Relaxed structures from a DFT study of a free-standing (001) film of 10 cation layers cut from rutile (P42/mnm) TiO2; 2×2 cell, with 2 × (O replaced by 2 F) on each face per 84 Å² cell

They can include metastable forms, forms that only their symmetry keeps from distorting, and reference structures, such as a clean host or a free molecule. Many lattices were held, and may come from another functional. Learned potentials proposed many of the starting structures, and made any amorphous part.

A film (8 F, 76 O and 40 Ti atoms), relaxed in r2SCAN+rVV10:
124
Lattice="9.1678 0 0 0 9.1678 0 0 0 30.6" pbc="T T F"
F 0.221 9.138 6.992
F 4.452 9.104 6.985
O 3.263 3.285 8.611
O 7.879 3.3 8.56
O 1.309 5.885 8.611
O 5.862 5.869 8.56
Ti 4.682 0.114 8.732
O 5.951 1.397 8.678
O 7.782 7.778 8.677
Ti 9.075 9.039 8.733
F 1.317 1.42 8.75
F 3.243 7.759 8.752
Ti 4.59 4.584 8.958
Ti 9.153 4.581 8.958
Ti 6.987 2.336 9.833
Ti 6.756 6.829 9.832
Ti 2.449 2.393 9.944
Ti 2.127 6.77 9.945
O 3.65 0.914 10.053
O 8.273 0.924 10.073
O 5.469 8.244 10.076
O 0.92 8.251 10.059
O 0.91 3.677 10.18
O 5.521 3.689 10.178
O 3.663 5.493 10.178
O 8.221 5.482 10.176
O 1.392 1.387 11.586
O 5.959 1.375 11.571
O 3.202 3.189 11.559
O 7.781 3.187 11.59
O 1.37 5.981 11.56
O 5.957 5.985 11.589
O 3.178 7.785 11.586
O 7.778 7.797 11.572
Ti 9.144 0.041 11.692
Ti 4.587 9.136 11.692
Ti 9.122 4.549 11.804
Ti 4.615 4.623 11.804
Ti 2.279 2.244 12.939
Ti 6.832 2.24 12.919
Ti 2.288 6.932 12.939
Ti 6.903 6.933 12.919
O 3.689 0.903 13.065
O 8.261 0.903 13.067
O 0.907 3.686 13.111
O 5.486 3.682 13.113
O 3.663 5.487 13.111
O 8.251 5.491 13.113
O 0.88 8.271 13.064
O 5.475 8.27 13.066
O 1.389 1.386 14.527
O 5.974 1.393 14.548
O 3.194 3.194 14.545
O 1.376 5.979 14.545
O 3.181 7.787 14.527
O 7.763 7.78 14.548
O 7.777 3.192 14.562
O 5.96 5.982 14.563
Ti 4.567 0.035 14.678
Ti 4.571 4.595 14.705
Ti 9.167 4.579 14.705
Ti 0.004 9.137 14.678
Ti 2.292 2.3 15.893
Ti 6.902 2.304 15.92
Ti 2.278 6.872 15.893
Ti 6.837 6.87 15.92
O 3.677 0.909 16.036
O 8.258 0.895 16.049
O 0.893 8.264 16.036
O 5.48 8.278 16.05
O 0.892 3.677 16.053
O 5.484 3.688 16.07
O 3.678 5.497 16.054
O 8.254 5.486 16.07
O 1.377 1.389 17.485
O 5.972 1.393 17.532
O 3.188 3.206 17.487
O 7.765 3.185 17.532
O 1.382 5.968 17.487
O 5.972 5.988 17.532
O 3.193 7.785 17.485
O 7.765 7.781 17.533
Ti 9.105 0.038 17.678
Ti 4.629 4.577 17.66
Ti 9.107 4.594 17.659
Ti 4.632 9.135 17.679
Ti 2.321 2.257 18.795
Ti 2.249 6.918 18.795
Ti 6.833 2.28 18.907
Ti 6.901 6.889 18.906
O 3.685 0.918 19.008
O 8.244 0.915 19.026
O 0.889 3.673 19.038
O 5.488 3.696 19.013
O 3.682 5.503 19.039
O 8.252 5.48 19.012
O 0.886 8.258 19.008
O 5.495 8.261 19.027
O 1.393 1.352 20.422
O 3.189 3.217 20.417
O 1.383 5.962 20.42
O 3.179 7.827 20.421
O 5.943 1.412 20.524
O 7.791 3.218 20.538
O 5.953 5.959 20.544
O 7.798 7.768 20.521
Ti 0.103 4.426 20.654
Ti 4.475 4.756 20.655
Ti 4.532 0.126 20.764
Ti 0.044 9.056 20.764
Ti 2.29 2.289 21.64
Ti 2.286 6.893 21.641
F 5.455 3.621 21.839
F 8.275 5.547 21.837
O 8.255 0.916 21.912
Ti 6.998 2.208 21.867
Ti 6.757 6.986 21.868
O 5.478 8.257 21.911
O 3.573 1.018 22.041
O 0.984 3.609 21.99
O 3.589 5.57 21.991
O 1 8.162 22.04
F 6.893 2.514 23.609
F 6.931 6.753 23.615

A film (8 F, 76 O and 40 Ti atoms), relaxed in r2SCAN+rVV10:
124
Lattice="9.1678 0 0 0 9.1678 0 0 0 30.6" pbc="T T F"
F 0.446 4.349 7.007
F 5.219 8.543 7.047
F 8.538 8.419 7.55
O 1.451 1.407 8.517
O 3.382 3.319 8.517
O 5.834 1.452 8.647
O 5.974 5.899 8.639
O 7.789 3.28 8.686
Ti 0.009 4.438 8.72
F 1.387 5.974 8.714
O 3.214 7.931 8.711
Ti 4.785 9.076 8.673
Ti 0.214 0.17 8.816
Ti 4.656 4.617 8.93
Ti 2.472 2.358 9.735
Ti 6.853 2.257 9.853
Ti 2.407 7.027 9.949
O 0.981 3.666 10.049
O 8.328 5.567 10.044
O 5.653 8.252 10.029
O 3.723 0.929 10.092
O 8.239 0.86 10.053
O 3.695 5.512 10.144
Ti 6.738 6.631 10.13
O 0.863 8.232 10.103
O 5.502 3.703 10.21
O 1.347 1.352 11.549
O 3.177 3.187 11.541
O 3.214 7.804 11.55
O 5.993 1.405 11.572
O 7.814 3.217 11.573
O 5.96 5.945 11.602
O 1.412 5.98 11.598
O 7.758 7.743 11.58
Ti 4.562 0.138 11.653
Ti 0.002 4.655 11.667
Ti 9.104 9.136 11.704
Ti 4.501 4.5 11.781
Ti 2.172 2.253 12.861
Ti 6.937 2.334 12.91
Ti 2.28 6.89 12.93
O 0.901 3.699 13.048
O 5.479 8.284 13.046
O 3.687 0.929 13.051
O 8.247 0.887 13.069
O 5.481 3.679 13.1
O 3.689 5.503 13.103
O 8.276 5.49 13.056
Ti 6.866 6.997 13.056
O 0.886 8.266 13.066
O 1.385 1.397 14.501
O 5.979 1.4 14.544
O 3.196 3.218 14.523
O 7.783 3.195 14.534
O 1.398 5.985 14.519
O 3.195 7.8 14.523
Ti 0 4.589 14.62
O 5.986 5.99 14.553
O 7.772 7.778 14.554
Ti 4.58 0.035 14.651
Ti 4.573 4.593 14.674
Ti 0.034 9.166 14.674
Ti 2.326 2.321 15.856
Ti 6.87 2.28 15.903
Ti 2.308 6.888 15.876
O 3.681 0.919 16.01
O 8.268 0.901 16.039
O 0.892 3.685 16.012
O 3.698 5.507 16.037
O 8.27 5.487 16.034
Ti 6.848 6.854 15.978
O 0.902 8.268 16.025
O 5.493 8.28 16.036
O 5.5 3.7 16.052
O 1.384 1.394 17.467
O 5.984 1.402 17.509
O 3.197 3.213 17.461
O 7.78 3.191 17.517
O 1.398 5.969 17.464
O 5.99 5.992 17.524
O 3.203 7.79 17.469
O 7.778 7.779 17.517
Ti 4.635 4.577 17.635
Ti 9.138 4.577 17.595
Ti 9.124 0.051 17.66
Ti 4.652 9.129 17.661
Ti 2.331 2.252 18.77
Ti 2.253 6.915 18.774
Ti 6.861 2.301 18.886
Ti 6.952 6.882 18.922
O 3.699 0.923 18.99
O 8.249 0.913 19.01
O 0.904 3.676 19.01
O 5.493 3.696 18.991
O 3.693 5.506 19.017
O 8.27 5.482 18.977
O 0.894 8.258 18.992
O 5.51 8.265 19.006
O 1.402 1.351 20.395
O 3.199 3.218 20.399
O 1.395 5.964 20.395
O 3.191 7.827 20.402
O 5.953 1.412 20.506
O 7.796 3.222 20.514
O 5.961 5.961 20.515
O 7.805 7.762 20.513
Ti 0.108 4.426 20.617
Ti 4.473 4.747 20.628
Ti 4.542 0.124 20.738
Ti 0.05 9.054 20.745
Ti 2.293 2.286 21.618
Ti 2.296 6.893 21.619
Ti 6.993 2.197 21.846
F 5.481 3.639 21.814
F 8.295 5.559 21.812
O 8.276 0.927 21.891
Ti 6.738 6.959 21.86
O 5.497 8.262 21.895
O 3.58 1.016 22.014
O 0.99 3.609 21.958
O 3.6 5.57 21.967
O 1.01 8.162 22.021
F 6.813 2.422 23.593
F 6.805 6.606 23.593

A film (8 F, 76 O and 40 Ti atoms), relaxed in r2SCAN+rVV10:
124
Lattice="9.1678 0 0 0 9.1678 0 0 0 30.6" pbc="T T F"
F 8.745 0.22 7.011
F 3.916 5.247 7.061
F 0.603 5.327 7.527
O 5.787 1.277 8.528
O 7.714 3.184 8.529
O 3.334 3.15 8.647
O 3.192 7.864 8.649
Ti 9.164 0.156 8.731
O 1.374 1.325 8.691
Ti 4.375 4.701 8.676
O 5.95 5.836 8.712
F 7.769 7.799 8.723
Ti 8.946 4.426 8.816
Ti 4.508 9.139 8.925
Ti 6.689 2.236 9.75
Ti 2.315 2.347 9.852
O 3.515 5.515 10.039
Ti 6.76 6.736 9.954
O 0.838 8.201 10.048
O 8.187 0.932 10.062
O 0.927 3.742 10.057
O 5.443 3.672 10.096
O 8.301 5.533 10.104
O 5.469 8.255 10.15
O 3.665 0.896 10.207
Ti 2.426 7.137 10.155
O 1.352 1.382 11.574
O 5.989 1.42 11.554
O 3.172 3.193 11.572
O 7.818 3.251 11.57
O 1.406 6.025 11.59
O 5.953 5.964 11.556
O 3.204 7.827 11.615
O 7.753 7.785 11.602
Ti 4.608 4.46 11.653
Ti 0.068 4.621 11.704
Ti 9.145 9.135 11.677
Ti 4.672 0.116 11.762
Ti 2.227 2.269 12.907
Ti 7.001 2.365 12.904
Ti 6.898 6.871 12.935
O 3.693 0.922 13.104
O 8.257 0.903 13.052
O 0.916 3.707 13.072
O 5.474 3.673 13.055
O 3.687 5.484 13.053
O 8.279 5.5 13.074
Ti 2.271 6.784 13.086
O 0.887 8.279 13.063
O 5.481 8.274 13.103
O 1.381 1.403 14.531
O 3.182 3.202 14.54
O 7.772 3.204 14.53
O 5.966 5.976 14.527
O 7.765 7.783 14.523
O 5.971 1.391 14.553
Ti 4.551 4.612 14.626
O 1.388 5.986 14.557
O 3.186 7.779 14.558
Ti 0.012 9.157 14.644
Ti 4.608 9.159 14.626
Ti 9.116 4.616 14.681
Ti 2.28 2.332 15.886
Ti 6.82 2.267 15.924
Ti 6.864 6.878 15.888
O 3.673 0.903 16.04
O 8.267 0.919 16.029
O 5.474 3.7 16.024
O 3.663 5.487 16.022
O 8.258 5.493 16.036
Ti 2.317 6.947 16.024
O 0.893 8.271 16.019
O 5.474 8.276 16.044
O 0.891 3.691 16.054
Ti 4.514 0.059 17.538
O 1.395 1.386 17.499
O 5.964 1.416 17.508
O 3.192 3.182 17.496
O 7.772 3.206 17.525
O 1.379 5.986 17.526
O 5.967 5.976 17.464
O 3.174 7.783 17.525
O 7.78 7.778 17.465
Ti 9.108 0.077 17.643
Ti 4.577 4.572 17.597
Ti 0.049 4.485 17.68
Ti 6.962 6.793 18.783
Ti 2.31 2.252 18.852
Ti 6.854 2.364 18.909
O 3.718 0.888 19.006
O 8.229 0.935 18.988
O 0.937 3.65 19.015
O 5.469 3.697 18.955
O 3.662 5.513 19.001
O 8.276 5.476 19.022
Ti 2.151 6.857 18.957
O 0.892 8.293 18.987
O 5.519 8.263 18.977
O 5.941 5.997 20.405
O 7.762 7.792 20.365
Ti 4.823 9.031 20.447
O 1.437 1.358 20.503
O 5.887 1.445 20.545
O 3.22 3.164 20.464
O 7.775 3.267 20.5
O 1.355 6.015 20.48
O 3.205 7.929 20.537
Ti 4.425 4.707 20.597
Ti 0.045 9.136 20.704
Ti 9.092 4.752 20.82
Ti 6.837 6.939 21.633
Ti 2.118 2.499 21.742
Ti 6.994 2.268 21.849
F 5.512 3.719 21.828
O 8.208 0.937 21.867
O 3.52 5.507 21.851
Ti 2.394 7.077 21.915
O 0.843 8.118 21.919
O 5.557 8.255 21.935
O 0.867 3.727 22.041
O 8.127 5.652 22.042
F 3.04 1.638 22.997
F 2.939 7.542 23.528
F 6.952 2.591 23.589

A film (8 F, 76 O and 40 Ti atoms), relaxed in r2SCAN+rVV10:
124
Lattice="9.1678 0 0 0 9.1678 0 0 0 30.6" pbc="T T F"
F 8.633 0.6 7.029
F 4.047 4.866 7.003
F 0.665 5.316 7.539
O 5.771 1.278 8.496
O 7.687 3.211 8.503
O 3.214 7.836 8.629
O 7.862 7.773 8.638
Ti 9.011 0.081 8.677
O 1.415 1.232 8.71
F 3.289 3.121 8.704
Ti 4.538 4.759 8.699
O 5.927 5.912 8.668
Ti 8.963 4.41 8.798
Ti 4.518 9.126 8.926
Ti 6.697 2.221 9.711
Ti 6.919 6.889 9.838
Ti 2.164 2.175 9.949
O 8.172 0.94 10.03
O 0.928 3.698 10.032
O 3.53 5.494 10.014
O 5.425 3.662 10.052
O 8.308 5.502 10.092
Ti 2.428 7.124 10.124
O 0.87 8.207 10.074
O 5.486 8.26 10.147
O 3.678 0.891 10.201
O 1.365 1.386 11.548
O 5.983 1.414 11.527
O 7.817 3.237 11.536
O 3.179 3.189 11.599
Ti 4.61 4.48 11.643
O 5.945 5.942 11.558
O 1.421 6 11.57
O 3.22 7.805 11.597
O 7.762 7.769 11.554
Ti 0.053 4.628 11.688
Ti 0.016 9.063 11.663
Ti 4.668 0.087 11.779
Ti 6.988 2.336 12.843
Ti 2.288 2.306 12.946
Ti 6.838 6.822 12.878
O 8.274 0.89 13.035
O 5.48 3.661 13.039
O 3.687 5.471 13.046
Ti 2.299 6.77 13.049
O 0.902 8.263 13.045
O 3.681 0.901 13.095
O 0.91 3.694 13.061
O 8.291 5.496 13.05
O 5.494 8.26 13.096
O 1.382 1.395 14.537
O 5.967 1.375 14.514
O 3.183 3.184 14.532
O 7.776 3.198 14.492
O 1.399 5.977 14.543
O 5.981 5.953 14.504
O 3.188 7.761 14.544
O 7.782 7.776 14.513
Ti 9.128 0.032 14.622
Ti 4.585 4.576 14.629
Ti 9.137 4.575 14.646
Ti 4.602 9.149 14.683
Ti 6.841 2.262 15.846
Ti 2.293 2.273 15.912
Ti 6.887 6.889 15.852
O 3.67 0.889 16.045
O 8.263 0.911 16.005
O 0.9 3.69 16.028
O 5.475 3.672 16.005
O 3.681 5.471 16.024
O 8.275 5.486 16.012
Ti 2.278 6.928 15.967
O 5.481 8.245 16.03
O 0.903 8.272 16.024
O 1.389 1.395 17.504
O 5.964 1.386 17.453
O 3.183 3.182 17.506
O 7.776 3.207 17.457
O 1.397 5.98 17.511
O 5.976 5.952 17.458
O 3.185 7.767 17.513
O 7.783 7.775 17.453
Ti 0.044 4.563 17.605
Ti 4.531 4.594 17.59
Ti 0.047 9.134 17.65
Ti 4.536 0.033 17.673
Ti 6.913 2.272 18.76
Ti 6.84 6.893 18.76
Ti 2.262 2.299 18.884
Ti 2.311 6.852 18.911
O 3.661 0.904 19.005
O 8.269 0.912 18.98
O 0.904 3.689 18.978
O 5.474 3.662 19
O 3.675 5.473 18.973
O 8.274 5.498 19.004
O 5.476 8.247 18.988
O 0.917 8.257 18.992
O 5.98 1.343 20.392
O 7.779 3.211 20.387
O 5.969 5.95 20.387
O 7.767 7.815 20.391
O 1.36 1.399 20.497
O 3.204 3.205 20.505
O 1.376 5.958 20.508
O 3.217 7.76 20.503
Ti 4.686 4.412 20.608
Ti 9.059 4.746 20.615
Ti 9.114 0.112 20.728
Ti 4.635 9.05 20.74
Ti 6.873 2.278 21.609
Ti 6.873 6.88 21.608
Ti 2.4 2.182 21.839
F 0.893 3.631 21.802
F 3.684 5.528 21.8
O 3.684 0.915 21.887
Ti 2.18 6.982 21.851
O 0.895 8.242 21.883
O 8.159 1.008 22.006
O 5.57 3.601 21.952
O 8.18 5.56 21.956
O 5.591 8.152 22.014
F 2.216 2.409 23.586
F 2.376 6.763 23.597

A film (8 F, 76 O and 40 Ti atoms), relaxed in r2SCAN+rVV10:
124
Lattice="9.1678 0 0 0 9.1678 0 0 0 30.6" pbc="T T F"
F 3.896 0.583 7.039
F 8.908 5.065 7.012
F 0.663 0.756 7.542
O 5.807 5.854 8.518
O 7.713 7.786 8.5
O 7.761 3.213 8.623
O 3.209 3.279 8.622
Ti 4.421 0.133 8.664
O 5.942 1.236 8.677
Ti 8.963 4.551 8.705
O 3.334 7.703 8.667
F 1.411 5.855 8.755
Ti 8.968 9.005 8.798
Ti 4.535 4.55 8.923
Ti 6.713 6.831 9.729
Ti 6.844 2.223 9.836
Ti 2.401 6.99 9.944
O 3.529 0.931 10.017
O 0.863 3.626 10.036
O 8.202 5.519 10.04
O 0.927 8.283 10.031
O 8.317 0.933 10.089
Ti 2.444 2.551 10.116
O 5.45 8.246 10.084
O 5.469 3.653 10.151
O 3.669 5.461 10.197
O 5.959 1.367 11.55
O 5.993 5.987 11.532
O 3.181 7.769 11.548
O 7.822 7.819 11.539
O 1.418 1.426 11.557
O 3.21 3.228 11.599
O 7.771 3.198 11.563
O 1.372 5.961 11.586
Ti 4.67 9.09 11.645
Ti 0.053 0.04 11.692
Ti 0.033 4.538 11.654
Ti 4.673 4.67 11.773
Ti 6.891 2.288 12.879
Ti 2.235 6.843 12.939
Ti 6.997 6.911 12.853
O 3.686 0.881 13.037
Ti 2.297 2.169 13.038
O 0.898 3.68 13.044
O 8.274 5.473 13.037
O 5.485 8.242 13.042
O 8.291 0.909 13.051
O 5.489 3.673 13.094
O 3.696 5.498 13.093
O 0.928 8.29 13.054
O 1.399 1.395 14.544
O 5.975 1.37 14.506
O 3.189 3.181 14.539
O 7.778 3.188 14.507
O 1.391 5.979 14.526
O 5.979 5.955 14.513
O 3.191 7.77 14.539
O 7.788 7.776 14.489
Ti 9.155 4.573 14.61
Ti 4.589 9.142 14.64
Ti 9.139 0.006 14.663
Ti 4.599 4.578 14.665
Ti 6.846 6.856 15.846
Ti 6.86 2.277 15.851
Ti 2.299 6.888 15.907
O 3.679 0.892 16.025
O 8.269 0.904 16.013
Ti 2.324 2.323 15.963
O 0.905 3.688 16.023
O 5.476 3.664 16.026
O 3.674 5.471 16.043
O 8.281 5.488 16.001
O 0.905 8.272 16.028
O 5.49 8.253 16
O 1.395 1.394 17.506
O 5.97 1.381 17.456
O 3.184 3.181 17.513
O 7.777 3.204 17.451
O 1.394 5.982 17.507
O 5.977 5.959 17.451
O 3.189 7.769 17.501
O 7.789 7.779 17.456
Ti 0.032 4.589 17.585
Ti 4.542 4.594 17.625
Ti 4.523 0.043 17.65
Ti 0.051 9.123 17.65
Ti 6.921 2.258 18.758
Ti 6.844 6.92 18.759
Ti 2.226 2.29 18.91
Ti 2.312 6.869 18.881
O 3.664 0.908 18.995
O 8.279 0.913 18.981
O 0.904 3.692 18.966
O 5.48 3.665 19.007
O 3.68 5.474 18.981
O 8.27 5.497 19
O 5.475 8.249 18.979
O 0.923 8.259 18.999
O 5.983 1.345 20.39
O 7.78 3.21 20.383
O 5.972 5.953 20.389
O 7.77 7.819 20.385
O 1.367 1.408 20.502
O 3.211 3.21 20.507
O 1.379 5.952 20.505
O 3.221 7.761 20.497
Ti 4.696 4.422 20.619
Ti 9.067 4.747 20.606
Ti 9.12 0.115 20.734
Ti 4.635 9.05 20.728
Ti 6.879 2.28 21.606
Ti 6.878 6.883 21.607
Ti 2.428 2.206 21.849
F 0.881 3.616 21.802
F 3.69 5.53 21.807
Ti 2.185 6.98 21.838
O 3.678 0.912 21.883
O 8.184 5.563 21.949
O 0.896 8.244 21.88
O 8.163 1.01 22.009
O 5.574 3.602 21.957
O 5.594 8.157 22.003
F 2.332 2.525 23.588
F 2.384 6.78 23.587
